Relaxed surfaces of BaTe4Y2La3Sb2 (P4/mmm)

Miller indices refer to the conventional cell with roughly a = 4.6 Å, c = 19.4 Å. A slab's termination, or an adsorbate's site, needn't be the most stable one. Unless it was free, the lattice is the bulk crystal's, which may come from another functional.

A (001) slab with BaTe beyond the crystal's formula (Ba2La3Sb2Te5Y2), relaxed in r2SCAN+rVV10:
14
Lattice="4.5783 0 0 0 4.5783 0 0 0 35.1493" pbc="T T F"
Ba 0 0 7.837
Te 2.289 2.289 8.076
Te 0 0 11.14
Y 2.289 2.289 11.284
La 0 0 14.347
Sb 2.289 2.289 14.316
Te 0 0 17.575
La 2.289 2.289 17.575
La 0 0 20.803
Sb 2.289 2.289 20.833
Y 2.289 2.289 23.865
Te 0 0 24.009
Te 2.289 2.289 27.073
Ba 0 0 27.313

A (001) slab with LaTe beyond the crystal's formula (BaLa4Sb2Te5Y2), relaxed in r2SCAN+rVV10:
14
Lattice="4.5783 0 0 0 4.5783 0 0 0 35.1493" pbc="T T F"
Te 0 0 7.701
La 2.289 2.289 8.157
La 0 0 11.054
Sb 2.289 2.289 11.255
Te 0 0 14.264
Y 2.289 2.289 14.25
Ba 0 0 17.575
Te 2.289 2.289 17.575
Te 0 0 20.885
Y 2.289 2.289 20.899
Sb 2.289 2.289 23.894
La 0 0 24.095
La 2.289 2.289 26.992
Te 0 0 27.449
